Relaxed structures from a DFT study of the reaction GeH4(g) → GeH3* + H* (dissociative adsorption) at the two atoms of one dimer (bare Si and bare Si) on clean Si(001)-2×1

They can include metastable forms and reference structures, such as a clean host or a free molecule. Learned potentials proposed many of the starting structures, and made any amorphous part.

A slab (GeH36Si112), relaxed in r2SCAN+rVV10 with the first 64 atoms held:
149
Lattice="15.3748 0 0 0 15.3748 0 0 0 25" pbc="T T F"
H 1.922 0.789 6
H 5.766 0.789 6
H 9.609 0.789 6
H 13.453 0.789 6
H 1.922 3.055 6
H 5.766 3.055 6
H 9.609 3.055 6
H 13.453 3.055 6
H 1.922 4.633 6
H 5.766 4.633 6
H 9.609 4.633 6
H 13.453 4.633 6
H 1.922 6.899 6
H 5.766 6.899 6
H 9.609 6.899 6
H 13.453 6.899 6
H 1.922 8.476 6
H 5.766 8.476 6
H 9.609 8.476 6
H 13.453 8.476 6
H 1.922 10.742 6
H 5.766 10.742 6
H 9.609 10.742 6
H 13.453 10.742 6
H 1.922 12.32 6
H 5.766 12.32 6
H 9.609 12.32 6
H 13.453 12.32 6
H 1.922 14.586 6
H 5.766 14.586 6
H 9.609 14.586 6
H 13.453 14.586 6
Si 1.922 1.922 6.968
Si 5.766 1.922 6.968
Si 9.609 1.922 6.968
Si 13.453 1.922 6.968
Si 1.922 5.766 6.968
Si 5.766 5.766 6.968
Si 9.609 5.766 6.968
Si 13.453 5.766 6.968
Si 1.922 9.609 6.968
Si 5.766 9.609 6.968
Si 9.609 9.609 6.968
Si 13.453 9.609 6.968
Si 1.922 13.453 6.968
Si 5.766 13.453 6.968
Si 9.609 13.453 6.968
Si 13.453 13.453 6.968
Si 0 1.922 8.327
Si 3.844 1.922 8.327
Si 7.687 1.922 8.327
Si 11.531 1.922 8.327
Si 0 5.766 8.327
Si 3.844 5.766 8.327
Si 7.687 5.766 8.327
Si 11.531 5.766 8.327
Si 0 9.609 8.327
Si 3.844 9.609 8.327
Si 7.687 9.609 8.327
Si 11.531 9.609 8.327
Si 0 13.453 8.327
Si 3.844 13.453 8.327
Si 7.687 13.453 8.327
Si 11.531 13.453 8.327
Si 3.861 0 9.686
Si 7.627 0 9.683
Si 11.548 0 9.685
Si 15.31 0 9.683
Si 3.908 3.844 9.682
Si 7.672 3.842 9.682
Si 11.593 3.844 9.685
Si 15.356 3.844 9.687
Si 3.861 7.687 9.684
Si 7.622 7.687 9.678
Si 11.547 7.687 9.684
Si 15.31 7.687 9.681
Si 3.908 11.531 9.682
Si 7.672 11.533 9.683
Si 11.593 11.53 9.685
Si 15.356 11.531 9.688
Si 1.89 0 10.941
Si 9.581 0 10.943
Si 1.953 3.844 10.941
Si 9.636 3.844 10.943
Si 1.89 7.687 10.937
Si 9.575 7.688 10.935
Si 1.953 11.53 10.941
Si 9.637 11.531 10.944
Si 5.739 0 11.141
Si 13.424 0 11.144
Si 5.797 3.842 11.137
Si 13.479 3.845 11.147
Si 5.738 7.687 11.138
Si 13.425 7.687 11.14
Si 5.797 11.532 11.137
Si 13.479 11.529 11.147
Si 1.924 1.922 12.268
Si 9.611 1.922 12.27
Si 1.924 5.768 12.268
Si 9.605 5.766 12.26
Si 1.925 9.606 12.268
Si 9.606 9.609 12.26
Si 1.924 13.452 12.268
Si 9.612 13.453 12.271
Si 5.772 1.923 12.548
Si 5.779 5.763 12.542
Si 5.78 9.611 12.542
Si 5.772 13.452 12.547
Si 13.452 1.921 12.555
Si 13.447 5.771 12.555
Si 13.448 9.604 12.556
Si 13.451 13.453 12.555
Si 0.108 1.813 13.805
Si 7.797 1.819 13.803
Si 3.744 2.03 13.8
Si 11.424 2.031 13.811
Si 3.752 5.654 13.791
Si 11.399 5.679 13.778
Si 0.108 5.873 13.804
Si 7.799 5.887 13.804
Si 0.109 9.5 13.804
Si 7.8 9.487 13.804
Si 3.752 9.723 13.792
Si 11.399 9.697 13.779
Si 3.744 13.346 13.8
Si 11.425 13.346 13.811
Si 0.108 13.559 13.805
Si 7.797 13.555 13.804
Si 2.865 0 14.537
Si 10.534 0.001 14.542
Si 0.996 3.842 14.534
Si 8.677 3.856 14.527
Si 2.892 7.688 14.523
Si 0.996 11.53 14.535
Si 8.677 11.518 14.527
Si 10.589 7.688 14.7
Si 10.901 3.864 15.243
Si 10.9 11.512 15.244
Si 0.641 -0.001 15.258
Si 8.309 0 15.259
Si 3.22 3.846 15.255
Si 0.673 7.686 15.252
Si 8.265 7.687 15.315
Si 3.221 11.53 15.256
H 13.287 6.411 16.419
H 11.162 7.686 16.384
H 13.283 8.966 16.435
Ge 12.675 7.685 16.96
H 12.459 7.675 18.463
